Relaxed structures: amorphous Hf57La43 oxynitride with 28% N

A learned potential made each cell by melting and quenching, and DFT then relaxed it at 0 K.

A cell of the glass, with its volume free (Hf22La17N17O44), relaxed in r2SCAN+rVV10:
100
Lattice="11.5769 0 0 0 11.5769 0 0 0 11.5769" pbc="T T T"
O 9.088 1.36 0.053
O 8.473 4.353 0.111
O 0.706 9.97 0.211
O 5.383 2.883 0.271
O 6.037 8.126 0.334
Hf 2.629 10.385 0.426
O 10.721 7.523 0.647
La 11.118 0.647 0.85
O 2.634 3.689 0.902
La 1.599 5.663 1.339
O 4.221 6.272 1.266
O 1.953 0.73 1.376
N 10.712 3.056 1.363
O 9.931 10.143 1.54
La 7.95 2.425 1.787
La 9.218 6.055 1.752
Hf -0.001 8.882 1.829
O 1.903 8.196 2.139
O 3.882 10.18 2.083
La 4.556 3.968 2.211
O 6.903 11.034 2.348
La 5.642 7.709 2.611
O 7.976 8.011 2.693
Hf 8.467 9.925 2.835
O 11.248 5.424 3.043
O 8.656 4.325 3.229
O 0.67 10.403 3.206
Hf 1.952 1.317 3.325
O 9.496 1.565 3.314
O 3.662 2.113 3.348
Hf 10.603 3.429 3.254
O 2.7 5.119 3.347
O 6.309 2.563 3.44
O 10.934 8.008 3.546
Hf 2.693 9.395 3.563
O 5.492 5.681 3.757
La 5.336 0.535 4.01
N 0.615 2.574 4.33
O 2.904 11.374 4.369
N 4.109 8.209 4.518
N 9.226 10.257 4.682
Hf 3.573 6.032 4.782
Hf 11.494 6.385 4.883
Hf 11.159 9.595 4.904
La 6.671 4.076 5.187
O 1.661 9.327 5.42
La 9.649 0.96 5.49
N 1.745 6.487 5.755
O 6.228 10.397 5.787
O 5.25 1.883 6.037
N 4.312 4.635 6.123
O 11.564 11.242 6.109
O 8.234 2.657 6.233
N 10.72 4.955 6.161
N 10.837 7.972 6.239
Hf 0.772 3.459 6.3
Hf 4.874 8.925 6.327
Hf 2.106 11.267 6.286
N 2.106 1.672 6.646
La 8.236 9.346 6.728
N 6.351 7.666 6.886
Hf 3.757 2.86 7.017
O 3.927 10.792 7.045
O 10.947 2.334 7.147
Hf 1.434 8.101 7.134
Hf 9.352 3.592 7.622
O 7.893 5.053 7.657
Hf 10.306 6.565 7.738
N 3.424 8.143 7.734
La 5.999 0.453 7.768
O 8.374 11.47 7.77
N 1.946 4.09 8.049
O 1.556 10.19 8.074
La 3.854 5.841 8.151
Hf 7.131 6.701 8.447
N 8.883 7.748 8.63
La 0.444 0.867 8.694
N 0.425 7.145 8.7
O 4.658 2.697 8.789
O 10.518 4.795 8.949
Hf 3.454 9.82 9.018
O 5.453 10.081 9.013
N 8.95 2.584 9.314
Hf 0.963 5.319 9.473
N 5.683 5.977 9.734
Hf 8.652 0.526 9.796
O 10.564 11.244 9.906
O 6.669 0.892 10.02
La 6.661 3.513 10.097
O 2.968 11.549 10.345
O 2.698 5.962 10.376
La 10.176 8.984 10.363
O 0.343 2.172 10.524
O 8.211 10.189 10.619
La 3.09 2.39 10.839
Hf 10.248 3.47 10.928
N 3.529 8.936 10.871
Hf 4.499 7.079 11.091
O 0.067 4.97 11.232
La 6.106 10.373 11.303

A cell of the glass, with its volume free (Hf22La17N17O44), relaxed in r2SCAN+rVV10:
100
Lattice="11.3915 0 0 0 11.3915 0 0 0 11.3915" pbc="T T T"
O 1.762 10.379 0.054
O 4.646 11.082 0.139
N 7.442 9.682 0.177
La 5.75 5.174 0.288
O 7.945 0.929 0.373
N 2.16 2.088 0.599
O 3.439 4.601 0.741
N 7.445 6.835 0.783
Hf 0.715 0.539 0.937
O 9.792 4.9 1.254
N 10.432 10.587 1.648
O 7.081 4.074 1.912
O 1.074 8.345 1.86
La 6.35 1.862 2.039
O 10.872 2 2.018
La 2.543 6.539 2.048
Hf 2.746 3.232 2.13
La 3.699 10.191 2.133
O 1.219 4.606 2.192
La 7.265 8.649 2.346
Hf 8.304 5.575 2.463
O 4.461 7.888 2.744
O 1.589 11.299 2.677
O 6.086 10.834 2.848
N 9.493 7.462 2.869
Hf 10.794 8.944 2.943
Hf 9.669 0.617 2.995
O 4.401 2.553 2.996
La 11.143 3.792 3.718
O 7.917 1.384 3.838
O 6.907 6.659 3.819
O 1.95 2.693 3.99
N 8.832 10.189 3.957
O 3.709 11.311 4.046
N 3.741 5.253 4.106
O 9.047 4.689 4.174
Hf 1.651 0.686 4.508
N 10.915 0.711 4.604
Hf 5.005 7.015 4.554
Hf 6.962 10.862 4.632
Hf 4.007 3.227 4.888
O 11.035 8.893 4.969
O 5.732 9.126 5.108
O 0.469 5.466 5.227
La 9.096 7.178 5.325
O 3.074 7.565 5.365
O 5.879 3.309 5.466
La 8.121 3.065 5.666
Hf 2.376 5.728 5.692
Hf 9.97 10.58 5.683
O 1.925 10.627 5.825
Hf 4.039 11.07 5.963
N 3.307 1.601 6.172
N 6.026 0.357 6.291
O 8.949 0.87 6.696
O 3.158 4.113 6.664
N 8.089 9.502 6.729
O 8.797 5.416 6.844
N 5.877 6.73 6.764
La 1.368 8.699 6.938
O 0.269 2.849 7.084
Hf 6.006 8.727 7.174
O 4.02 9.536 7.341
O 1.748 6.355 7.538
O 10.504 7.482 7.486
O 10.866 10.161 7.48
La 5.325 2.651 7.744
La 11.097 5.094 7.725
Hf 2.11 2.45 7.761
Hf 7.483 11.29 7.774
O 7.421 3.545 7.892
Hf 7.221 5.695 8.033
O 1.545 0.612 8.443
La 10.739 0.947 8.485
Hf 9.445 8.914 8.469
N 7.833 7.509 8.938
O 6.715 1.258 9.143
O 3.778 1.609 9.122
N 6.035 9.875 9.114
N 8.877 10.89 9.249
O 1.961 8.588 9.399
N 1.902 3.773 9.468
O 4.665 4.401 9.456
La 2.998 6.116 9.452
La 3.27 10.619 9.512
O 10.097 4.176 9.699
O 7.42 5.048 10.031
La 8.091 2.883 10.215
Hf 6.557 8.222 10.401
N 10.315 8.769 10.47
Hf 3.559 2.956 10.553
O 4.797 7.286 10.688
Hf 6.413 11.262 10.67
O 10.749 0.926 10.831
La 9.336 6.411 10.877
O 1.165 6.507 11.136
Hf 0.842 8.54 11.068
Hf 9.331 10.594 11.224
O 5.528 2.639 11.347
La 0.311 3.872 11.359

A cell of the glass, with its volume free (Hf22La17N17O44), relaxed in r2SCAN+rVV10:
100
Lattice="11.4453 0 0 0 11.4453 0 0 0 11.4453" pbc="T T T"
O 7.884 2.261 0.233
N 3.025 8.4 0.329
O 0.841 6.596 0.602
La 1.127 3.337 0.734
La 7.166 6.697 0.905
Hf 4.549 3.812 0.997
O 9.523 7.357 1.114
Hf 4.969 9.456 1.071
La 1.529 11.111 1.218
O 10.262 4.806 1.511
N 6.585 10.994 1.613
O 0.062 1.511 1.815
Hf 2.51 7.035 1.868
O 4.135 5.758 1.963
O 3.065 2.869 2.058
O 9.859 10.238 2.236
La 8.106 3.312 2.277
O 5.986 8.364 2.431
O 3.54 10.666 2.414
O 5.798 3.034 2.457
Hf 11.135 6.436 2.525
O 0.671 8.325 2.52
O 8.585 1.105 3.11
O 6.779 5.802 3.082
Hf 7.921 10.585 3.134
La 5.035 0.866 3.31
N 1.458 5.591 3.317
Hf 10.567 0.694 3.371
N 3.266 7.989 3.5
O 0.782 10.811 3.528
Hf 5.164 6.996 3.684
Hf 10.766 9.1 3.928
La 3.568 3.944 4.141
Hf 2.484 9.785 4.075
O 8.599 8.856 4.189
N 10.596 7.004 4.371
O 6.497 10.866 4.505
O 8.766 3.956 4.585
La 8.28 6.558 4.808
O 10.993 1.927 4.859
Hf 2.042 6.797 4.982
N 9.939 10.797 4.989
O 4.608 2.153 5.147
N 3.943 6.005 5.243
N 6.097 7.824 5.323
La 11.344 4.18 5.365
N 3.657 10.643 5.479
N 1.363 8.729 5.602
O 2.026 3.384 5.768
Hf 5.517 9.688 5.881
Hf 8.113 3.578 6.418
Hf 8.666 9.539 6.365
Hf 10.679 0.653 6.474
O 6.899 5.311 6.504
La 2.971 1.449 6.609
O 1.082 5.889 6.59
O 1.093 11.353 6.828
Hf 5.089 6.623 6.859
O 8.746 1.729 7.089
O 9.623 4.699 7.06
N 8.914 7.602 7.118
Hf 2.566 9.677 7.169
N 6.981 10.296 7.276
N 4.276 8.518 7.371
La 11.274 7.612 7.55
N 9.824 10.533 7.717
O 11.444 2.194 7.819
O 4.246 5.263 8.231
Hf 8.021 6.1 8.231
O 7.665 3.921 8.44
Hf 8.192 0.197 8.527
O 3.322 11.146 8.503
La 1.958 4.434 8.597
O 6.31 6.96 8.646
O 3.595 2.474 8.656
O 1.294 9.182 8.703
La 0.423 0.06 9.245
O 6.469 1.199 9.212
La 5.682 9.48 9.209
La 9.747 3.072 9.321
La 5.642 3.514 9.304
O 2.029 6.691 9.392
O 9.719 0.828 9.811
O 10.776 7.646 10.01
Hf 3.663 0.982 10.051
O 8.704 5.76 10.129
N 0.032 4.37 10.21
La 4.261 6.537 10.29
O 7.688 10.602 10.284
Hf 1.322 8.15 10.545
N 1.884 1.166 10.874
O 3.171 4.35 10.984
O 4.797 10.931 10.975
Hf 10.473 5.906 11.072
O 0.287 9.93 11.122
N 5.88 8.211 11.186
Hf 6.69 0.739 11.321
O 5.005 2.119 11.277
O 5.894 4.926 11.305
La 9.513 9.447 11.399

A cell of the glass, with its volume free (Hf22La17N17O44), relaxed in r2SCAN+rVV10:
100
Lattice="11.523 0 0 0 11.523 0 0 0 11.523" pbc="T T T"
La 2.712 6.569 0.049
N 6.578 2.078 0.137
O 4.583 10.024 0.086
O 7.755 8.416 0.176
O 9.573 2.229 0.342
O 5.045 6.68 0.328
Hf 2.669 10.559 0.348
N 0.763 0.089 0.445
N 10.423 9.172 0.423
N 1.66 8.768 0.488
N 3.298 1.639 0.772
La 9.502 7.083 1.139
La 5.869 8.536 1.386
O 9.694 4.881 1.591
O 0.558 2.947 1.653
Hf 2.849 3.682 1.659
N 4.919 3.928 1.704
La 8.723 0.745 1.831
Hf 5.469 1.948 1.794
Hf 0.209 9.689 1.775
Hf 1.263 1.147 2.199
O 2.484 5.634 2.168
O 6.437 0.03 2.342
O 2.259 10.716 2.408
O 10.996 11.473 2.557
O 7.59 7.326 2.819
O 11.059 8.088 3.023
La 6.889 5.028 3.06
O 6.806 2.584 3.416
La 10.768 4.155 3.485
N 2.441 3.064 3.555
O 5.072 9.358 3.601
O 8.536 10.346 3.811
O 9.616 2.068 3.866
O 1.265 0.831 4.316
Hf 6.496 10.857 4.28
La 3.04 5.246 4.441
N 8.626 4.644 4.516
O 5.323 6.031 4.638
La 8.76 8.222 4.595
Hf 0.836 7.775 4.659
La 2.901 10.58 4.684
La 10.511 0.135 4.784
O 4.873 0.373 4.804
O 0.607 5.768 4.763
Hf 5.004 7.92 5.048
N 2.859 7.954 4.961
O 0.352 9.714 5.049
Hf 8.101 2.792 5.054
Hf 2.235 2.313 5.427
O 7.457 0.674 5.679
N 6.673 9.131 5.73
O 3.882 3.376 6.069
O 0.668 3.159 6.313
O 2.954 0.786 6.515
O 6.868 3.585 6.741
O 0.59 7.686 6.678
La 5.41 1.544 6.844
O 9.335 2.59 6.842
O 9.625 8.954 6.777
O 2.685 5.749 6.983
N 11.169 0.177 7.09
O 9.657 6.013 7.184
N 4.69 7.604 7.158
La 0.369 5.388 7.28
Hf 2.662 7.75 7.342
Hf 0.01 9.7 7.274
O 2.113 9.782 7.263
La 5.034 5.111 7.422
La 8.654 11.384 7.647
Hf 5.997 9.082 7.655
Hf 11.177 2.144 7.844
Hf 8.532 4.366 7.858
N 4.895 10.674 8.035
O 7.244 6.201 8.074
Hf 8.76 7.565 8.164
Hf 3.007 11.373 8.264
O 10.676 3.978 8.702
O 7.169 1.169 8.756
N 7.678 9.321 8.828
O 4.156 1.328 9.21
O 1.773 7.504 9.203
O 10.003 1.21 9.346
N 1.297 1.807 9.255
N 10.889 9.84 9.276
O 4.321 4.071 9.545
N 8.053 3.981 9.773
O 9.704 7.485 9.865
O 2.093 10.659 9.899
Hf 0.217 0.153 10.079
Hf 8.269 2.065 10.349
Hf 2.959 2.558 10.276
La 5.839 11.487 10.307
Hf 0.238 8.228 10.454
Hf 8.908 9.549 10.559
La 5.996 4.572 11.037
O 8.231 11.34 11.078
O 2.113 4.18 11.237
La 11.046 4.013 11.259
O 0.078 6.399 11.341
